Relaxed structures from a DFT study of these cases:
- an O vacancy with added 2 H near the interface of amorphous HfO2 on amorphous InGa3Zn2O8
- an O vacancy near the interface of amorphous HfO2 on amorphous InGa3Zn2O8

They can include metastable forms and reference structures, such as a clean host or a free molecule. Learned potentials proposed many of the starting structures, and made any amorphous part.

A periodic cell (Ga30H2Hf40In10O159Zn20, charge +1, net moment 1 μB), relaxed in HSE06:
261
Lattice="11 0 0 0 11 0 0 0 25.96" pbc="T T T"
Ga 0.852 4.87 0.169
O 0.604 1.337 0.363
Ga 1.797 9.355 0.547
O 4.501 5.756 0.713
O 4.289 10.982 0.652
O 0.535 8.044 0.809
O 10.255 5.851 0.938
O 3.436 8.459 0.901
Zn 4.745 1.892 0.965
In 9.734 2.429 1.082
O 7.691 9.965 1.308
Zn 7.271 0.847 1.714
O 1.809 5.501 1.667
O 7.17 5.851 1.694
Zn 7.063 7.962 1.776
In 9.753 9.818 1.84
O 0.996 10.359 1.929
Zn 5.684 4.574 2.041
Ga 1.372 1.275 2.115
O 3.121 2.005 2.148
O 6.201 2.606 2.126
Ga 4.479 9.757 2.081
Ga 0.494 6.767 2.262
O 9.013 7.781 2.337
O 0.566 3.004 2.386
In 3.448 6.747 2.435
O 9.312 0.866 2.486
O 8.904 3.728 2.526
Ga 8.887 5.613 2.508
Zn 2.58 3.818 2.671
O 5.2 8.059 2.846
O 5.756 0.025 2.983
O 1.697 7.846 3.145
O 4.206 4.851 3.332
O 3.306 10.161 3.446
O 10.578 5.779 3.543
Zn 7.534 2.911 3.572
Zn 4.042 0.995 3.655
Ga 1.476 9.654 3.715
Ga 0.12 4.043 3.876
O 10.27 9.624 3.983
O 1.134 0.734 4.072
O 8.166 6.026 4.28
In 10.048 0.762 4.517
In 9.033 7.926 4.486
Ga 6.707 10.594 4.47
O 1.859 4.231 4.558
Ga 5.434 7.824 4.689
O 7.071 8.832 4.672
O 3.469 6.832 4.808
O 8.003 0.852 5.002
O 10.209 2.923 5.024
O 6.649 3.52 5.107
Ga 3.451 4.981 5.114
O 3.694 1.968 5.212
Ga 7.216 5.169 5.548
O 1.58 9.28 5.569
O 5.862 6.379 5.697
O 5.808 0.154 5.981
In 1.91 1.291 5.953
Ga 2.728 7.975 6.007
Zn 5.099 2.838 6.13
O 4.527 8.634 6.306
O 9.711 7.853 6.443
O 10.766 0.29 6.593
Zn 10.97 9.29 6.658
Ga 7.37 0.99 6.782
Ga 10.403 3.335 6.795
O 4.045 4.428 6.789
Ga 4.661 10.304 7.114
O 2.968 0.029 7.343
O 1.051 2.642 7.277
O 10.439 5.091 7.254
O 7.867 5.199 7.301
Zn 5.66 7.184 7.397
O 6.293 2.245 7.579
O 9.078 2.294 7.626
Ga 9.076 6.605 7.636
O 2.024 7.299 7.559
O 8.249 10.71 7.856
Zn 0.946 5.765 8.042
Ga 9.852 0.599 8.206
O 7.381 7.68 8.203
O 5.719 10.371 8.617
In 7.649 3.577 8.653
Ga 4.155 4.525 8.693
O 0.338 9.715 8.685
O 4.539 6.553 8.836
Ga 2.11 10.288 8.801
Ga 7.379 9.384 8.903
Zn 1.745 2.457 8.989
Zn 5.458 1.446 9.219
O 3.718 2.723 9.187
O 10.166 6.865 9.22
Ga 2.864 7.298 9.247
O 3.452 9.12 9.285
O 2.342 5.298 9.389
O 5.891 4.448 9.523
O 1.956 0.651 10.003
O 9.847 0.849 10.054
O 7.147 2.039 10.1
Ga 10.751 8.566 10.063
In 6.293 6.468 10.181
O 8.889 9.157 10.26
O 8.852 4.181 10.477
O 1.499 7.758 10.474
O 0.912 3.038 10.648
O 6.289 8.824 10.575
Ga 4.657 9.786 10.571
Ga 9.578 5.861 10.716
O 4.837 0.571 10.867
Ga 8.285 0.983 11.046
Zn 0.439 0.368 11.121
Ga 1.723 4.645 11.084
In 3.331 1.901 11.225
Zn 7.193 3.519 11.512
H 8.817 6.861 11.622
O 3.356 3.98 11.671
O 0.137 5.43 11.655
O 4.883 6.624 11.747
Ga 7.779 9 11.749
O 0.295 9.439 11.894
In 10.26 3.138 12.105
O 3.711 9.156 12.135
Ga 1.939 8.302 12.249
O 7.599 10.761 12.26
O 8.339 2.156 12.511
Ga 4.519 5.042 12.528
H 10.048 7.594 12.687
O 10.976 1.211 12.789
O 6.102 4.169 12.855
O 2.854 0.984 13.001
O 2.18 6.557 12.984
Zn 5.511 7.859 13.077
O 7.429 7.927 13.135
O 1.202 3.7 13.321
Zn 10.553 10.296 13.538
O 10.257 7.394 13.601
O 9.711 4.351 13.741
Zn 3.468 10.247 13.738
Hf 0.378 5.585 13.837
Hf 7.421 0.874 14.128
Hf 1.487 1.921 14.123
O 2.065 8.722 14.252
O 4.381 5.344 14.397
Zn 8.51 6.978 14.57
O 5.731 2.13 14.677
O 8.996 10.729 14.67
Hf 3.186 6.994 14.82
O 4.907 8.119 14.86
Hf 5.906 4.137 14.96
O 0.641 10.989 15.12
O 6.146 10.695 15.248
O 8.425 2.17 15.351
O 7.525 5.198 15.369
O 1.741 5.635 15.397
O 2.904 2.432 15.523
O 0.128 2.438 15.61
O 10.243 5.896 15.641
O 3.396 10.629 15.617
Hf 9.362 4.03 15.799
Hf 9.93 0.89 16.098
Hf 4.61 1.127 16.1
O 7.917 7.923 16.146
Hf 1.551 9.517 16.224
Hf 6.173 8.942 16.45
O 2.685 7.712 16.674
O 0.023 8.133 16.715
O 5.568 4.009 16.942
Hf 0.741 6.237 17.102
Hf 1.844 3.067 17.178
O 0.037 4.142 17.177
O 5.473 7.213 17.448
O 10.239 10.414 17.465
O 5.946 1.242 17.601
O 8.485 4.349 17.602
Hf 9.171 8.536 17.708
Hf 6.884 5.696 17.777
O 7.564 9.802 17.828
O 9.514 1.861 17.88
O 3.549 2.006 17.899
O 2.272 10.083 17.939
O 2.246 4.885 18.046
O 5.04 9.697 18.036
O 1.084 1.73 18.444
Hf 3.687 8.142 18.485
O 8.261 6.917 18.661
Hf 5.332 2.914 18.775
Hf 10.027 3.684 18.922
O 10.766 5.825 18.918
O 1.666 7.566 19.034
Hf 10.092 0.433 19.238
Hf 6.423 10.976 19.222
Hf 2.707 0.55 19.316
O 6.08 4.856 19.361
O 10.139 8.515 19.531
O 3.851 6.517 19.693
O 6.942 2.157 19.783
Hf 1.773 5.668 19.939
O 4.656 0.975 19.98
O 3.275 9.471 20.135
O 8.378 10.838 20.111
O 8.811 4.577 20.222
O 0.804 10.84 20.17
O 0.727 3.914 20.278
O 9.896 2.103 20.436
O 4.267 3.481 20.427
Hf 9.467 6.55 20.434
Hf 0.97 8.825 20.545
O 6.167 9.803 20.952
O 2.38 1.68 21.1
Hf 4.734 5.369 21.183
Hf 7.603 3.301 21.304
O 0.403 6.834 21.279
O 8.072 7.729 21.316
Hf 0.567 2.322 21.537
O 2.653 5.616 21.747
Hf 8.121 9.669 21.812
Hf 4.389 9.089 21.878
O 10.295 9.522 21.935
Hf 4.226 2.046 21.991
O 6.626 4.941 21.961
O 5.309 7.221 22.016
O 2.288 8.466 22.163
O 9.127 5.72 22.435
O 4.227 0.005 22.524
O 6.236 2.176 22.503
O 8.703 2.843 22.929
O 4.234 3.995 22.89
Hf 7.241 6.709 22.931
O 0.466 3.505 23.123
Hf 1.628 6.798 23.081
O 0.444 0.96 23.221
O 7.221 8.731 23.487
O 8.686 10.779 23.503
Hf 10.677 10.18 23.757
Hf 9.643 4.416 23.872
O 3.156 1.739 24.025
O 0.316 8.226 23.965
O 4.282 8.956 24.015
Hf 7.099 2.22 24.411
O 3.104 6.382 24.397
O 0.305 5.814 24.505
O 5.789 5.984 24.452
Hf 3.914 10.889 24.557
O 6.073 0.332 24.686
Hf 1.258 2.211 24.664
O 8.49 6.567 24.701
Hf 4.132 4.503 24.774
O 8.018 3.946 25.043
O 1.915 10.303 24.957
Hf 7.496 9.973 25.146
Hf 4.632 7.476 25.346
O 5.411 3.025 25.398
Hf 10.183 7.379 25.394
O 10.662 3.514 25.524
O 2.318 3.849 25.461
O 9.602 9.426 25.517
Zn 7.201 5.508 25.787
O 8.203 1.305 25.891
O 6.291 8.393 25.955

A periodic cell (Ga30H2Hf40In10O159Zn20), relaxed in HSE06:
261
Lattice="11 0 0 0 11 0 0 0 25.96" pbc="T T T"
O 6.295 8.388 0.001
Ga 0.852 4.866 0.173
O 0.629 1.35 0.374
Ga 1.806 9.356 0.553
O 4.287 10.989 0.65
O 4.504 5.757 0.709
O 0.562 8.024 0.779
O 10.257 5.845 0.933
O 3.45 8.465 0.905
Zn 4.748 1.894 0.989
In 9.739 2.44 1.093
O 7.688 9.976 1.307
Zn 7.272 0.861 1.706
O 1.82 5.503 1.663
O 7.175 5.864 1.701
Zn 7.069 7.973 1.797
In 9.759 9.832 1.837
O 1 10.359 1.921
Ga 1.384 1.283 2.136
O 6.209 2.61 2.13
Zn 5.71 4.578 2.094
Ga 4.488 9.771 2.091
O 3.135 2.021 2.178
Ga 0.494 6.764 2.251
O 9.036 7.799 2.325
O 0.573 3.015 2.391
O 9.327 0.87 2.474
O 8.87 3.716 2.524
Ga 8.884 5.595 2.527
In 3.453 6.77 2.458
Zn 2.614 3.842 2.69
O 5.206 8.073 2.871
O 5.751 0.042 2.991
O 1.69 7.85 3.133
O 4.223 4.909 3.354
O 3.3 10.166 3.437
O 10.579 5.772 3.53
Zn 7.553 2.848 3.62
Zn 4.02 0.994 3.7
Ga 1.472 9.649 3.725
Ga 0.167 4.057 3.893
O 10.293 9.647 3.965
O 1.155 0.736 4.072
O 8.165 6.049 4.278
In 10.075 0.782 4.516
O 1.9 4.273 4.548
In 9.064 7.944 4.479
Ga 6.729 10.623 4.467
O 7.103 8.86 4.643
Ga 5.454 7.854 4.728
O 8.005 0.945 4.933
O 3.455 6.892 4.859
O 10.234 2.944 5.019
O 6.588 3.558 5.069
Ga 3.462 5.053 5.159
O 3.677 1.894 5.299
Ga 7.21 5.178 5.543
O 1.624 9.31 5.585
O 5.868 6.397 5.721
O 5.868 0.174 5.994
In 1.907 1.151 6.036
Ga 2.773 8.024 6.117
Zn 5.057 2.878 6.155
O 4.585 8.656 6.342
O 9.824 7.841 6.384
O 10.801 0.285 6.575
Zn 0.036 9.286 6.727
Ga 7.424 1.072 6.756
Ga 10.469 3.381 6.788
O 4.065 4.49 6.822
Ga 4.742 10.325 7.142
O 10.545 5.127 7.23
O 1.056 2.586 7.287
O 7.925 5.181 7.267
O 3.025 10.939 7.423
Zn 5.714 7.156 7.467
O 6.317 2.301 7.553
O 9.105 2.323 7.568
Ga 9.105 6.626 7.575
O 2.103 7.404 7.706
O 8.299 10.761 7.771
O 7.484 7.744 8.009
Ga 9.89 0.645 8.195
Zn 0.895 5.922 8.239
O 5.776 10.366 8.648
In 7.713 3.584 8.663
O 0.416 9.719 8.702
Ga 4.225 4.604 8.761
Ga 7.462 9.391 8.821
O 4.634 6.55 8.936
Ga 2.197 10.254 8.936
Zn 1.759 2.577 9.001
O 10.184 6.867 9.149
Zn 5.462 1.548 9.185
O 3.732 2.818 9.152
Ga 2.942 7.325 9.428
O 2.356 5.431 9.542
O 5.97 4.417 9.597
O 3.504 9.125 9.585
O 1.965 0.722 9.984
O 9.902 0.955 10.031
O 7.217 1.964 10.037
Ga 10.711 8.572 10.05
O 8.942 9.309 10.106
In 6.558 6.418 10.323
O 8.877 4.113 10.498
O 6.487 8.769 10.479
O 1.41 7.806 10.597
Ga 4.928 9.861 10.626
O 1.037 3.106 10.706
Ga 9.316 5.983 10.672
O 4.854 0.693 10.799
Ga 8.324 0.914 11.03
Zn 0.474 0.427 11.122
In 3.307 1.956 11.204
Ga 1.747 4.764 11.255
Zn 7.136 3.426 11.46
H 9.565 7.481 11.466
O 3.418 3.994 11.689
O 10.96 5.363 11.678
Ga 7.969 8.89 11.672
O 5.056 6.617 11.808
O 0.167 9.598 11.897
In 10.212 3.187 11.978
O 7.759 10.643 12.263
O 4.602 9.392 12.375
O 8.247 2.084 12.517
Ga 4.612 5.036 12.508
Ga 1.322 8.079 12.457
H 10.082 7.519 12.71
O 10.9 1.305 12.777
O 2.761 0.938 12.93
O 6.154 4.106 12.894
O 2.172 6.355 12.882
O 7.654 7.808 13.111
Zn 5.684 7.978 13.107
O 1.25 3.692 13.345
O 10.729 7.493 13.449
Zn 10.392 10.416 13.476
Zn 3.533 10.255 13.613
O 9.685 4.258 13.768
Hf 0.336 5.474 13.834
Hf 7.392 0.845 14.096
Hf 1.454 1.889 14.09
O 2.172 8.66 14.076
O 4.341 5.235 14.395
O 5.682 2.062 14.697
Hf 3.22 6.927 14.731
Zn 8.421 6.854 14.656
O 8.928 10.71 14.722
O 4.986 7.93 14.932
Hf 5.864 4.065 14.966
O 0.579 10.931 15.088
O 6.115 10.645 15.269
O 8.385 2.147 15.352
O 7.472 5.153 15.406
O 1.695 5.671 15.383
O 2.881 2.358 15.519
O 3.36 10.565 15.53
O 0.143 2.389 15.643
O 10.127 5.93 15.57
Hf 9.307 3.993 15.805
Hf 9.898 0.868 16.104
Hf 4.578 1.04 16.105
Hf 1.606 9.502 16.136
O 7.89 7.911 16.164
Hf 6.13 8.907 16.45
O 2.709 7.706 16.6
O 0.012 8.152 16.691
O 5.539 3.995 16.968
Hf 1.801 3.042 17.145
O 10.996 4.174 17.117
Hf 0.706 6.262 17.075
O 5.455 7.204 17.547
O 10.111 10.418 17.497
O 5.921 1.226 17.605
O 8.459 4.336 17.621
Hf 9.137 8.529 17.712
Hf 6.852 5.667 17.802
O 9.495 1.882 17.875
O 3.506 1.976 17.896
O 7.494 9.74 17.882
O 2.184 10.127 17.873
O 2.207 4.865 18.017
O 4.949 9.719 17.978
O 1.036 1.761 18.467
Hf 3.671 8.102 18.454
O 8.245 6.891 18.665
Hf 5.291 2.888 18.773
Hf 10.024 3.692 18.911
O 10.75 5.811 18.904
O 1.646 7.544 18.975
Hf 10.059 0.453 19.244
Hf 6.392 10.963 19.221
Hf 2.669 0.539 19.303
O 6.06 4.824 19.39
O 10.126 8.48 19.524
O 3.814 6.489 19.694
O 6.905 2.135 19.785
Hf 1.761 5.653 19.916
O 4.617 0.955 19.978
O 3.23 9.449 20.095
O 0.772 10.823 20.15
O 8.352 10.839 20.116
O 8.802 4.566 20.219
O 0.71 3.915 20.284
O 9.863 2.116 20.447
O 4.226 3.466 20.428
Hf 9.453 6.541 20.426
Hf 0.955 8.807 20.513
O 6.138 9.783 20.944
O 2.349 1.662 21.099
Hf 4.715 5.349 21.19
Hf 7.587 3.289 21.293
O 0.4 6.828 21.256
O 8.054 7.719 21.309
Hf 0.544 2.326 21.539
O 2.629 5.597 21.741
Hf 8.102 9.657 21.806
Hf 4.357 9.074 21.866
O 10.275 9.514 21.918
Hf 4.201 2.032 21.989
O 6.614 4.929 21.966
O 5.289 7.21 22.006
O 2.274 8.456 22.145
O 9.121 5.718 22.428
O 6.215 2.166 22.497
O 4.203 10.989 22.514
O 8.68 2.847 22.931
O 4.224 3.991 22.895
Hf 7.232 6.697 22.928
O 0.449 3.502 23.124
Hf 1.619 6.784 23.072
O 0.426 0.955 23.223
O 7.22 8.717 23.489
O 8.675 10.768 23.493
Hf 10.662 10.168 23.74
Hf 9.624 4.421 23.879
O 0.297 8.214 23.943
O 3.146 1.728 24.012
O 4.281 8.948 24.007
Hf 7.087 2.218 24.408
O 5.789 5.984 24.449
O 3.101 6.386 24.388
O 0.302 5.808 24.501
Hf 3.91 10.881 24.555
O 6.068 0.322 24.674
Hf 1.252 2.207 24.664
O 8.495 6.541 24.694
Hf 4.131 4.505 24.783
O 8.003 3.942 25.05
O 1.918 10.293 24.953
Hf 7.492 9.971 25.148
O 5.398 3.014 25.393
Hf 10.182 7.375 25.392
Hf 4.632 7.474 25.353
O 10.654 3.511 25.522
O 2.315 3.846 25.453
O 9.6 9.421 25.51
Zn 7.192 5.508 25.799
O 8.201 1.302 25.878

A periodic cell (Ga30H2Hf40In10O159Zn20, charge +3, net moment 1 μB), relaxed in HSE06:
261
Lattice="11 0 0 0 11 0 0 0 25.96" pbc="T T T"
Ga 0.83 4.919 0.118
O 6.312 8.501 0.115
O 0.6 1.459 0.514
Ga 1.79 9.388 0.556
O 4.366 10.97 0.628
O 4.524 5.793 0.797
Zn 4.763 1.895 0.888
O 0.428 8.152 0.887
O 3.415 8.479 0.915
In 9.695 2.376 1.034
O 10.223 5.881 0.96
O 7.586 10.055 1.189
O 1.805 5.591 1.583
Zn 7.202 0.935 1.709
O 7.208 5.747 1.693
Zn 7.023 7.768 1.811
In 9.834 9.774 1.817
O 1.049 10.396 1.951
O 3.176 1.983 2.077
Zn 5.648 4.554 2.052
Ga 4.507 9.782 2.088
Ga 1.417 1.312 2.219
O 6.156 2.618 2.169
Zn 2.618 3.852 2.298
Ga 0.491 6.783 2.264
O 8.926 7.888 2.29
O 9.265 0.76 2.438
O 8.917 3.594 2.525
Ga 8.936 5.464 2.508
In 3.458 6.784 2.462
O 0.819 3.126 2.696
O 5.24 8.069 2.843
O 5.795 0.048 2.983
O 1.71 7.833 3.175
O 4.029 4.75 3.335
O 10.602 5.769 3.545
O 3.338 10.209 3.459
Zn 4.119 1.077 3.631
Zn 7.529 2.87 3.642
Ga 1.504 9.652 3.71
O 10.31 9.595 3.979
O 1.113 0.716 4.086
Ga 0.286 4.143 4.152
O 8.174 6.004 4.207
In 9.019 7.917 4.432
In 10.038 0.747 4.533
Ga 6.717 10.616 4.49
Ga 5.487 7.817 4.704
O 7.096 8.858 4.674
O 3.621 6.843 4.752
O 7.997 0.918 4.972
O 6.638 3.577 5.126
Ga 3.501 4.976 5.141
O 3.653 2.077 5.161
O 10.249 3.001 5.172
O 1.661 4.715 5.326
Ga 7.327 5.178 5.581
O 1.614 9.262 5.568
O 5.995 6.411 5.747
In 1.978 1.141 5.937
O 5.809 0.191 5.979
Ga 2.766 7.941 5.951
Zn 5.098 2.835 6.163
O 4.544 8.629 6.283
O 9.668 7.808 6.4
O 10.704 0.207 6.547
Zn 10.949 9.226 6.575
Ga 7.429 1.005 6.809
O 4.086 4.466 6.846
Ga 10.45 3.125 6.994
Ga 4.681 10.29 7.096
Zn 1.453 5.235 7.25
O 1.141 2.436 7.277
O 8.158 5.186 7.268
O 2.973 10.945 7.338
O 2.092 7.072 7.415
Zn 5.482 7.147 7.407
O 9.031 2.124 7.636
O 6.304 2.241 7.577
Ga 8.809 6.893 7.725
O 8.207 10.611 7.836
O 10.803 4.619 8.054
Ga 9.864 0.37 8.239
O 7.203 7.719 8.224
In 7.656 3.527 8.637
O 0.242 9.69 8.647
O 5.661 10.376 8.624
Ga 4.225 4.481 8.794
Ga 2.072 10.167 8.776
O 4.544 6.54 8.922
Zn 1.868 2.334 8.976
Ga 7.268 9.414 8.968
O 3.822 2.645 9.191
O 9.924 6.944 9.22
Ga 2.735 7.129 9.198
O 3.385 8.974 9.232
Zn 5.454 1.374 9.254
O 2.464 5.176 9.407
O 5.99 4.495 9.536
Ga 10.265 5.215 9.765
O 1.995 0.513 9.983
O 9.842 0.791 10.055
O 7.113 2.005 10.115
Ga 10.648 8.531 10.079
In 6.261 6.521 10.241
O 8.965 4.016 10.314
O 8.794 9.167 10.271
O 1.366 7.684 10.395
O 6.204 8.809 10.608
Ga 4.518 9.688 10.591
O 1.107 2.852 10.681
H 7.88 6.411 10.832
O 4.819 0.456 10.9
Ga 8.28 0.963 11.043
Zn 0.464 0.362 11.104
Ga 1.858 4.503 11.12
In 3.334 1.797 11.245
O 0.161 5.232 11.396
Zn 7.239 3.523 11.486
O 3.501 3.873 11.685
O 4.89 6.6 11.824
Ga 7.712 9.009 11.774
O 0.243 9.424 11.858
In 10.275 3.115 12.052
O 3.513 9.115 12.084
Ga 1.82 8.241 12.18
O 7.572 10.766 12.277
H 9.737 7.044 12.405
O 8.357 2.153 12.489
Ga 4.595 4.981 12.55
O 10.983 1.208 12.775
O 6.223 4.205 12.886
O 2.126 6.506 12.918
O 2.855 0.927 13.036
O 7.513 7.888 13.145
O 1.264 3.696 13.242
Zn 5.645 7.666 13.211
O 10.154 7.158 13.261
Zn 10.53 10.314 13.495
O 9.768 4.265 13.737
Zn 3.412 10.155 13.716
Hf 0.387 5.529 13.769
Hf 7.416 0.881 14.122
Hf 1.497 1.912 14.098
O 1.976 8.646 14.259
O 4.397 5.322 14.402
Zn 8.597 6.962 14.59
O 5.725 2.128 14.684
O 8.994 10.737 14.659
Hf 3.15 6.974 14.777
O 4.881 8.105 14.867
Hf 5.926 4.125 14.981
O 0.635 10.974 15.097
O 6.143 10.688 15.241
O 8.435 2.183 15.343
O 7.544 5.189 15.399
O 1.726 5.606 15.357
O 2.916 2.409 15.506
O 0.177 2.43 15.617
O 10.247 5.922 15.571
O 3.38 10.574 15.594
Hf 9.361 4.039 15.788
Hf 9.941 0.895 16.076
Hf 4.592 1.083 16.073
O 7.938 7.929 16.133
Hf 1.541 9.506 16.205
Hf 6.182 8.938 16.439
O 2.672 7.671 16.658
O 0.01 8.124 16.712
O 5.584 4.043 16.971
Hf 1.839 3.06 17.146
O 0.034 4.165 17.149
Hf 0.75 6.235 17.072
O 5.496 7.22 17.465
O 10.238 10.42 17.451
O 5.932 1.252 17.58
O 8.508 4.362 17.625
Hf 9.173 8.544 17.703
Hf 6.899 5.689 17.795
O 7.557 9.803 17.816
O 9.533 1.881 17.859
O 3.537 1.994 17.881
O 2.267 10.068 17.936
O 2.242 4.874 18.035
O 5.029 9.713 18.005
O 1.081 1.746 18.45
Hf 3.697 8.136 18.456
O 8.28 6.925 18.669
Hf 5.316 2.914 18.755
Hf 10.051 3.701 18.915
O 10.794 5.828 18.922
O 1.684 7.565 19.036
Hf 10.111 0.459 19.212
Hf 6.423 10.988 19.181
Hf 2.702 0.55 19.291
O 6.134 4.829 19.407
O 10.153 8.513 19.532
O 3.869 6.502 19.668
O 6.934 2.158 19.759
Hf 1.793 5.668 19.927
O 4.646 0.99 19.976
O 3.291 9.457 20.13
O 8.387 10.846 20.076
O 0.809 10.846 20.165
O 0.743 3.928 20.317
O 8.857 4.598 20.254
O 9.917 2.113 20.422
O 4.249 3.501 20.416
Hf 9.49 6.576 20.429
Hf 0.989 8.834 20.523
O 6.165 9.817 20.919
O 2.375 1.668 21.105
Hf 7.576 3.346 21.244
Hf 4.741 5.389 21.169
O 0.416 6.855 21.296
O 8.074 7.739 21.32
Hf 0.576 2.324 21.537
O 2.672 5.669 21.756
Hf 8.117 9.687 21.752
Hf 4.402 9.11 21.86
O 10.295 9.521 21.931
Hf 4.219 2.054 21.953
O 6.622 4.971 21.993
O 5.3 7.237 22.019
O 2.287 8.513 22.185
O 4.221 0.019 22.525
O 6.224 2.219 22.477
O 9.129 5.767 22.495
O 8.7 2.851 22.867
O 4.217 4.008 22.891
Hf 7.232 6.74 22.928
Hf 1.635 6.846 23.073
O 0.514 3.495 23.157
O 0.428 0.983 23.269
O 7.137 8.788 23.441
O 8.672 10.811 23.449
Hf 10.664 10.192 23.733
Hf 9.686 4.375 23.805
O 0.334 8.264 24.021
O 4.288 8.97 24.044
O 3.161 1.77 24.056
Hf 7.088 2.267 24.347
O 0.273 5.851 24.503
O 5.771 6.025 24.498
O 3.099 6.419 24.456
Hf 3.915 10.911 24.549
O 6.064 0.4 24.623
Hf 1.275 2.198 24.712
Hf 4.127 4.532 24.747
O 8.402 6.74 24.751
O 8.059 3.968 24.996
Hf 7.484 10.032 25.023
O 1.9 10.398 25.003
O 5.439 3.086 25.392
Hf 10.142 7.41 25.401
Hf 4.624 7.51 25.37
O 10.658 3.533 25.538
O 2.331 3.86 25.521
O 9.57 9.493 25.507
Zn 7.228 5.496 25.766
O 8.159 1.313 25.881
